Relaxed structures: amorphous Zr54Hf38Ba8 oxide

A learned potential made each cell by melting and quenching, and DFT then relaxed it at 0 K.

A cell of the glass, with its volume free (Ba3Hf13O65Zr18), relaxed in r2SCAN+rVV10:
99
Lattice="10.9814 0 0 0 10.9814 0 0 0 10.9814" pbc="T T T"
O 5.588 0.708 0.094
O 10.282 5.356 0.309
O 8.072 1.901 0.377
O 2.554 8.166 0.459
Hf 9.037 3.765 0.581
O 8.087 9.985 0.631
O 4.124 2.809 0.808
O 2.887 5.217 0.972
Hf 6.861 8.267 1.012
O 7.117 4.347 1.137
Hf 6.166 2.474 1.224
Ba 3.827 10.261 1.187
O 10.809 1.123 1.38
O 5.322 6.859 1.532
O 1.409 3.385 1.629
Zr 8.964 0.466 1.9
O 7.765 6.852 2.017
Zr 3.223 6.988 1.977
O 9.573 3.501 2.495
Hf 3.391 3.789 2.472
O 7.155 1.296 2.619
O 5.441 3.484 2.875
Zr 6.271 5.495 2.88
O 9.624 9.871 2.95
Hf 0.376 2.461 3.055
Ba 9.977 7.059 3.088
O 1.568 7.27 3.115
O 4.237 0.901 3.209
O 4.017 5.48 3.334
O 6.235 9.721 3.346
O 3.892 8.367 3.383
O 9.558 1.394 3.781
O 1.045 0.639 3.917
O 2.364 2.864 3.954
Zr 6.009 0.73 4.177
O 7.738 4.808 4.228
O 6.345 6.881 4.431
Hf 8.776 3.176 4.637
Zr 2.851 1.047 4.689
O 10.863 3.684 4.711
Zr 10.292 10.616 4.701
Zr 2.313 8.084 4.795
Hf 5.421 8.62 4.842
O 7.117 2.173 5.274
O 0.801 9.326 5.339
O 3.597 9.979 5.293
O 9.211 8.976 5.463
O 9.445 6.361 5.641
O 4.723 1.594 5.703
O 1.043 6.715 5.733
O 3.918 7.214 5.763
O 6.143 10.449 5.924
Zr 7.486 6.128 6.057
O 9.239 0.43 6.277
Hf 0.011 4.998 6.304
O 5.824 4.672 6.364
O 2.177 4.475 6.519
O 6.764 8.13 6.546
O 9.079 3.789 6.571
Zr 10.727 8.055 6.725
O 2.518 1.103 6.772
Zr 3.98 5.497 6.783
Hf 8.022 9.932 6.804
Zr 5.963 2.677 6.958
Zr 4.213 10.778 7.109
Hf 1.967 2.841 7.733
O 10.433 6.324 7.935
O 7.605 2.065 8.031
O 4.088 3.342 7.999
O 0.223 3.873 7.958
O 1.24 8.589 7.98
O 9.3 8.842 8.032
O 4.519 9.166 8.041
O 7.477 6.323 8.13
O 4.678 6.484 8.311
O 5.275 1.036 8.351
O 0.428 1.487 8.351
Hf 9.602 2.646 8.416
Zr 6.077 8.064 8.719
O 7.219 10.029 8.776
Zr 9.132 6.227 9.409
O 9.233 0.623 9.505
O 8.685 4.218 9.493
Hf 7.109 0.955 9.676
O 2.257 3.099 9.738
O 1.676 6.056 9.715
Zr 4.115 2.028 9.89
Zr 1.268 8.011 9.865
Hf 9.253 9.511 9.934
O 6.026 2.884 10.047
O 2.68 0.578 10.217
O 7.791 7.707 10.249
Zr 0.642 0.992 10.306
O 10.298 7.747 10.345
O 10.608 2.884 10.415
Ba 5.084 5.267 10.38
O 0.216 10.022 10.364
O 5.436 8.529 10.58
Zr 1.153 4.508 10.825

A cell of the glass, with its volume free (Ba3Hf13O67Zr19), relaxed in r2SCAN+rVV10:
102
Lattice="10.8762 0 0 0 10.8762 0 0 0 10.8762" pbc="T T T"
O 8.381 5.514 0.156
Zr 3.718 8.362 0.192
O 9.149 8.372 0.242
Zr 7.466 7.194 0.371
O 7.225 10.394 0.478
O 9.157 2.92 0.581
O 4.252 10.394 0.593
Hf 3.668 1.6 0.711
O 6.605 3.486 0.667
O 0.943 6.214 0.674
O 5.55 8.082 0.973
Zr 2.674 5.008 1.128
Zr 7.573 1.586 1.166
O 0.441 9.515 1.237
O 1.68 1.041 1.29
Hf 0.13 2.501 1.48
O 5.63 1.157 1.655
Zr 9.246 9.885 1.662
O 2.544 8.142 1.848
Zr 8.088 4.49 1.868
Zr 5.974 9.809 2.047
O 6.727 6.051 2.135
Zr 0.538 7.549 2.064
O 1.406 3.842 2.174
O 7.667 8.526 2.234
O 9.851 0.989 2.276
O 3.958 5.207 2.576
O 9.419 6.228 2.606
O 3.661 1.888 2.791
O 7.626 0.113 2.888
O 7.461 2.636 2.962
O 9.826 3.581 2.991
O 10.043 8.863 3.366
Ba 2.122 10.503 3.471
Hf 5.485 1.584 3.728
Hf 7.859 7.128 3.667
O 0.915 6.552 3.785
O 4.975 10.28 3.811
Hf 5.302 5.508 3.981
Zr 9.017 1.716 4.127
O 7.617 5.101 4.129
O 5.84 7.506 4.213
O 5.48 3.526 4.384
Zr 10.001 5.086 4.386
Ba 2.417 3.231 4.623
O 0.163 1.808 4.798
O 2.831 8.322 5.147
O 9.168 6.94 5.236
O 9.247 0.001 5.345
O 7.1 1.494 5.343
O 3.651 5.51 5.315
O 4.25 1.496 5.407
Zr 4.732 8.856 5.439
O 8.989 3.465 5.535
Zr 10.133 8.888 5.477
Hf 1.905 6.531 5.597
O 0.571 4.974 5.777
Zr 6.976 3.614 5.864
O 0.894 10.19 5.87
O 6.131 5.405 6.167
O 6.608 9.237 6.244
O 0.606 7.804 6.523
Hf 0.081 1.077 6.668
Hf 7.657 10.871 6.783
O 3.667 10.111 6.932
O 4.893 7.463 7.011
O 9.04 9.047 7.134
O 1.996 1.544 7.183
Zr 4.13 1.541 7.319
O 5.718 3.124 7.442
Zr 4.488 5.359 7.436
Zr 1.968 9.22 7.421
O 5.865 0.524 7.749
O 2.567 6.64 7.662
O 9.139 0.923 7.772
O 3.288 3.642 7.758
O 10.802 2.761 7.926
Ba 9.558 5.622 7.855
Hf 6.387 8.245 8.069
O 0.415 10.325 8.428
O 8.142 3.689 8.648
O 7.496 9.936 8.753
Hf 1.75 2.916 8.901
O 5.574 5.312 9.106
O 7.777 7.372 9.148
O 10.708 7.633 9.079
O 0.991 4.784 9.207
Hf 9.437 9.194 9.166
Zr 9.365 2.207 9.353
O 5.146 9.002 9.389
Hf 6.316 3.466 9.514
Zr 1.507 6.637 9.48
O 2.594 1.021 9.691
O 2.216 8.931 9.657
Hf 5.943 0.027 9.751
O 7.431 1.565 9.919
O 4.952 1.851 9.86
O 0.365 2.141 10.341
O 3.312 6.436 10.522
Zr 1.072 10.751 10.452
O 9.791 10.845 10.476
O 2.996 3.415 10.83

A cell of the glass, with its volume free (Ba2Hf13O66Zr19), relaxed in r2SCAN+rVV10:
100
Lattice="10.9613 0 0 0 10.9613 0 0 0 10.9613" pbc="T T T"
O 8.524 3.559 0.028
O 8.454 6.977 0.128
O 7.629 9.555 0.148
O 6.268 4.748 0.209
O 0.497 2.675 0.383
O 10.732 5.154 0.607
Ba 4.261 6.148 0.687
O 5.086 0.042 1.006
O 9.227 0.787 1.097
O 2.521 0.978 1.06
Zr 7.964 5.186 1.144
O 3.075 3.747 1.332
Hf 4.204 2.12 1.365
Zr 0.164 7.064 1.369
Zr 7.255 0.48 1.542
O 6.344 2.332 1.51
Hf 3.14 10.071 1.609
Zr 0.286 0.777 1.667
O 10.079 8.812 1.716
Hf 1.173 4.007 1.807
Hf 8.098 8.27 1.897
O 1.877 6.034 1.986
O 6.649 6.807 2.132
O 3.721 8.271 2.323
O 9.239 6.391 2.417
O 1.3 10.014 2.499
O 6.733 9.677 2.656
O 0.848 2.333 2.999
O 7.389 4.46 2.997
O 7.662 1.144 3.429
O 4.628 2.475 3.384
O 3.874 10.911 3.359
O 0.028 4.634 3.494
O 10.171 0.218 3.6
O 4.216 5.853 3.569
O 0.516 7.342 3.596
Zr 2.756 7.102 3.66
Zr 6.554 2.846 3.822
O 8.879 8.461 3.852
Hf 10.779 9.3 3.899
Hf 6.193 6.023 3.979
Hf 5.274 9.601 4.204
Hf 9.839 6.098 4.335
Zr 3.532 1.503 4.929
O 6.039 7.867 4.89
O 3.507 8.543 4.884
Zr 0.502 3.322 4.97
O 7.935 6.328 5.007
Hf 8.819 0.578 5.099
O 2.43 3.127 5.077
O 5.98 4.389 5.164
O 7.033 10.272 5.39
O 7.586 2.256 5.58
O 0.983 9.157 5.604
Hf 7.935 8.295 5.684
O 4.639 10.681 5.807
O 10.23 1.907 5.878
O 9.688 4.449 5.867
O 9.524 9.759 5.924
O 5.02 2.178 6.105
O 1.114 5.176 6.112
O 9.978 7.27 6.058
O 2.295 0.701 6.33
Zr 2.77 9.727 6.419
O 4.186 5.959 6.649
Zr 6.249 0.759 6.924
Zr 5.255 4.1 7.053
Zr 8.803 2.783 7.231
O 8.26 0.733 7.353
Zr 10.727 8.81 7.397
Zr 10.424 5.673 7.451
O 7.14 7.983 7.54
Zr 2.47 5.382 7.663
O 3.854 8.705 7.815
O 3.463 3.687 7.916
O 1.184 7.205 7.864
Hf 5.24 7.159 8.005
O 6.726 2.779 8.081
O 1.414 9.771 8.207
O 9.126 4.444 8.45
O 6.063 5.386 8.384
O 5.293 0.087 8.514
O 9.668 7.222 8.544
O 0.779 4.597 8.782
O 9.973 2.044 8.947
O 9.359 9.643 8.869
Ba 2.223 1.471 9.172
O 3.47 6.559 9.177
Hf 2.352 8.296 9.313
Zr 8.102 8.1 9.466
O 5.922 8.109 9.772
Zr 9.365 0.378 9.979
Hf 10.331 3.788 10.069
Zr 6.534 2.968 10.206
Zr 5.551 10.1 10.194
O 7.224 0.953 10.34
O 4.64 2.41 10.375
O 3.538 9.519 10.546
O 0.246 0.103 10.651
O 1.266 7.857 10.889

A cell of the glass, with its volume free (Ba3Hf13O65Zr18), relaxed in r2SCAN+rVV10:
99
Lattice="10.8429 0 0 0 10.8429 0 0 0 10.8429" pbc="T T T"
O 9.058 1.768 0.097
O 1.294 9.132 0.102
O 0.716 0.924 0.393
O 8.88 4.805 0.748
O 3.794 7.611 0.758
O 6.308 2.604 0.861
Ba 6.161 10.639 0.931
Zr 0.43 5.152 1.017
Zr 4.499 5.729 1.047
O 9.769 9.628 1.034
O 3.342 10.415 1.264
O 1.257 7.033 1.471
O 4.013 3.925 1.623
Zr 10.019 0.734 1.814
O 8.148 7.24 1.772
Hf 10.29 7.963 2.109
Ba 2.521 1.986 2.216
Zr 2.757 8.544 2.185
O 6.093 5.419 2.3
O 1.283 4.351 2.59
O 8.215 0.43 2.747
Hf 5.605 3.299 2.698
O 7.78 3.408 2.843
Zr 8.131 5.406 2.816
O 5.06 1.375 3.012
O 10.106 2.308 3.088
O 10.091 6.123 3.146
O 3.46 6.556 3.076
O 0.705 0.229 3.403
O 1.08 8.549 3.358
O 6.148 9.508 3.591
O 9.354 8.586 3.779
O 3.544 9.351 3.892
Zr 2.36 5.22 4.088
O 3.746 3.761 4.154
Hf 7.953 9.954 4.287
Zr 8.062 2.301 4.541
Hf 4.878 0.103 4.565
O 7.887 6.197 4.637
O 6.238 3.551 4.659
Hf 0.189 1.703 4.751
Ba 5.448 7.326 4.887
Hf 1.742 9.724 4.892
O 2.902 0.673 4.97
O 6.848 0.706 5.123
O 9.399 0.475 5.209
Zr 9.641 7.005 5.222
O 0.75 5.859 5.529
O 1.474 3.081 5.6
O 9.724 3.136 5.551
O 3.423 5.728 5.887
O 0.271 8.537 5.946
Zr 4.693 3.912 5.967
O 8.181 8.73 6.005
O 4.757 1.785 6.243
O 0.89 0.34 6.275
O 2.894 8.658 6.39
O 5.356 10.06 6.389
O 7.487 2.607 6.52
O 9.372 5.517 6.848
Zr 2.686 1.612 6.865
Hf 0.184 4.109 6.936
Zr 10.036 10.154 6.914
Zr 1.858 6.939 7.02
O 6.075 5.041 7.065
Hf 6.428 1.073 7.371
Hf 7.968 4.202 7.544
O 8.186 0.058 7.581
O 3.551 3.402 7.65
O 5.866 7.789 7.77
Hf 4.23 9.211 7.895
O 1.162 2.5 8.141
O 1.419 5.19 8.094
O 9.479 8.574 8.074
Zr 7.431 9.05 8.076
O 3.093 0.163 8.155
O 3.515 6.985 8.444
O 9.592 3.339 8.475
O 0.994 7.921 8.652
Zr 5.396 5.998 8.771
O 5.937 10.374 8.811
O 6.896 2.482 8.88
O 10.688 10.794 8.891
O 7.465 5.091 9.341
Zr 2.592 3.779 9.486
Hf 10.674 1.946 9.635
O 3.539 9.159 9.748
O 4.444 4.717 9.934
Hf 10.295 8.939 9.893
O 8.06 8.606 10.012
Zr 2.274 7.464 10.165
O 2.993 1.974 10.299
Zr 2.496 10.82 10.321
Hf 7.698 3.215 10.566
O 0.661 3.555 10.59
O 5.988 6.718 10.592
Zr 8.058 6.669 10.737
O 2.242 5.46 10.756
O 10.16 7.056 10.824

A cell of the glass, with its volume free (Ba3Hf13O65Zr18), relaxed in r2SCAN+rVV10:
99
Lattice="10.8912 0 0 0 10.8912 0 0 0 10.8912" pbc="T T T"
Hf 8.267 3.225 0.103
O 10.284 9.799 0.202
O 8.011 6.83 0.418
Hf 2.554 5.954 0.491
Zr 0.994 2.935 0.623
Zr 10.088 5.92 0.617
Ba 5.176 10.13 0.713
O 1.518 0.925 0.828
O 5.168 1.839 0.831
O 7.728 9.598 0.964
O 7.937 1.415 1.069
O 2.97 3.751 1.051
O 9.993 3.796 1.097
O 3.165 7.892 1.133
Zr 1.447 9.238 1.18
O 0.615 7.27 1.31
O 5.595 6.351 1.806
Hf 9.218 10.72 1.826
O 7.503 3.97 1.86
O 10.23 1.549 2.131
Hf 6.475 2.109 2.368
O 2.696 10.236 2.455
O 2.791 5.728 2.591
O 9.39 5.67 2.598
O 0.09 9.931 2.681
O 1.02 3.216 2.774
Zr 7.32 5.941 2.864
Hf 3.953 7.354 2.968
Zr 1.114 0.879 3.089
O 5.15 3.424 3.149
Zr 9.764 3.41 3.167
Zr 3.039 3.733 3.216
O 5.035 9.098 3.238
O 3.016 1.696 3.277
O 5.833 0.517 3.399
O 7.732 7.817 3.403
O 8.376 10.581 3.693
O 7.974 2.493 3.925
O 2.44 8.123 4.067
Hf 3.879 10.883 4.087
Ba 10.78 7.319 4.182
Zr 6.803 9.366 4.236
O 10.522 1.645 4.666
O 10.327 4.557 4.749
O 6.7 5.257 4.674
O 1.845 0.077 4.943
O 4.636 6.951 4.913
O 3.55 4.07 5.086
Zr 5.494 3.346 5.176
Zr 8.435 1.098 5.395
O 4.506 1.538 5.486
O 4.263 9.853 5.839
O 7.176 7.985 5.94
Hf 3.146 8.058 5.931
O 7.136 10.522 6.045
O 9.756 10.474 6.264
Hf 0.712 0.845 6.377
Zr 5.967 6.415 6.358
O 1.717 6.631 6.36
O 6.882 2.333 6.453
Zr 10.325 3.911 6.582
O 1.094 2.782 6.749
O 5.361 4.5 6.863
O 9.536 1.991 7.03
O 9.861 7.678 7.033
O 8.408 4.574 7.129
Zr 8.398 9.158 7.123
Zr 4.581 0.655 7.329
O 4.42 7.301 7.447
Ba 2.827 4.432 7.609
O 2.154 8.835 7.586
O 2.66 0.795 7.703
O 10.862 5.345 7.887
Zr 0.804 7.334 8.03
Zr 6.744 3.6 8.152
O 0.321 0.075 8.297
Hf 8.858 6.118 8.413
O 4.957 2.42 8.594
O 6.73 5.747 8.559
O 7.849 7.899 8.679
Zr 9.46 1.026 8.804
O 4.811 10.155 8.763
Zr 3.723 8.464 9.046
O 8.425 10.23 8.956
O 7.923 2.266 9.22
O 2.234 6.963 9.507
Hf 1.714 0.679 9.587
O 10.174 7.258 9.739
O 2.487 2.542 9.815
O 8.996 4.826 9.943
O 10.683 1.988 10.037
O 5.264 7.834 10.19
O 4.192 5.246 10.307
O 2.439 9.795 10.256
O 6.38 3.97 10.356
Hf 8.689 8.699 10.382
Hf 4.368 3.14 10.51
Hf 6.114 6.145 10.596
O 0.93 4.957 10.816

A cell of the glass, with its volume free (Ba2Hf13O66Zr19), relaxed in r2SCAN+rVV10:
100
Lattice="10.9812 0 0 0 10.9812 0 0 0 10.9812" pbc="T T T"
O 6.475 8.838 0.019
O 5.949 6.137 0.254
O 6.261 0.765 0.458
O 1.402 1.82 0.589
O 8.662 10.259 0.582
O 0.678 4.191 0.76
Zr 8.306 1.42 0.874
Zr 5.251 4.412 1.049
Hf 7.483 7.165 0.957
O 6.857 3.356 1.172
Zr 5.504 9.985 1.326
Hf 1.247 6.025 1.387
O 3.279 3.619 1.46
O 9.29 3.206 1.574
O 1.272 10.071 1.636
O 10.901 7.478 1.669
O 3.627 0.531 1.824
O 10.155 0.806 1.762
Hf 10.219 9.682 1.847
O 3.849 8.839 1.903
Zr 0.153 2.619 1.991
O 8.245 5.698 2.139
O 6.181 7.984 2.495
O 8.699 8.314 2.515
O 5.139 5.46 2.824
O 2.606 6.582 2.765
O 7.661 1.615 2.941
Hf 3.296 2.322 2.945
Zr 8.034 3.684 3.018
Zr 2.695 10.178 3.06
O 0.449 5.181 3.166
O 6.298 10.415 3.248
O 5.222 2.878 3.307
Zr 9.764 6.517 3.337
Hf 4.404 7.347 3.263
O 1.437 1.716 3.419
O 10.297 10.024 3.833
Hf 7.351 8.788 4.041
O 9.96 2.445 4.144
Hf 6.16 1.258 4.2
O 4.083 0.735 4.323
O 9.134 4.829 4.328
O 2.966 3.814 4.515
O 3.6 8.821 4.55
O 0.307 7.432 4.593
Hf 5.119 4.495 4.688
Hf 1.772 5.957 4.708
Zr 0.051 0.792 4.824
O 1.763 10.61 4.822
O 6.969 3.128 5.023
O 3.944 6.257 4.986
O 8.701 7.441 5.008
O 6.578 5.71 5.175
O 6.069 8.258 5.494
O 8.205 9.926 5.509
Hf 10.159 8.815 5.654
Zr 10.028 3.739 5.817
O 0.854 4.618 5.963
Zr 3.37 10.763 6.114
O 6.3 0.846 6.203
O 0.516 2.166 6.358
Zr 2.406 3.178 6.526
O 4.649 3.633 6.487
O 2.104 6.762 6.543
Hf 3.798 7.759 6.468
O 10.731 10.615 6.487
Zr 7.597 6.377 6.71
O 9.266 5.325 6.926
Zr 6.712 9.799 6.944
O 3.085 1.393 7.091
Zr 6.973 2.711 7.058
O 2.321 9.272 7.127
O 8.966 2.45 7.178
O 4.715 9.612 7.182
O 10.562 8.128 7.452
O 6.803 4.712 7.707
O 4.696 6.564 7.855
O 7.597 8.214 7.901
O 2.752 4.185 8.212
Hf 4.812 4.577 8.323
Zr 0.669 9.645 8.33
Ba 0.398 5.902 8.454
Zr 10.363 1.646 8.67
O 5.768 2.538 8.66
O 6.782 10.672 8.814
O 9.733 10.363 8.972
O 1.088 0.544 9.109
O 0.51 3.204 9.139
Zr 5.259 0.889 9.712
Hf 8.209 9.333 9.73
O 3.421 1.714 10.043
O 8.976 1.87 10.047
O 1.64 9.16 10.008
Ba 3.96 7.703 10.119
O 4.323 4.294 10.216
Zr 2.227 3.511 10.401
O 8.776 7.58 10.492
O 4.204 10.27 10.528
O 2.14 5.865 10.593
Zr 2.235 0.083 10.808
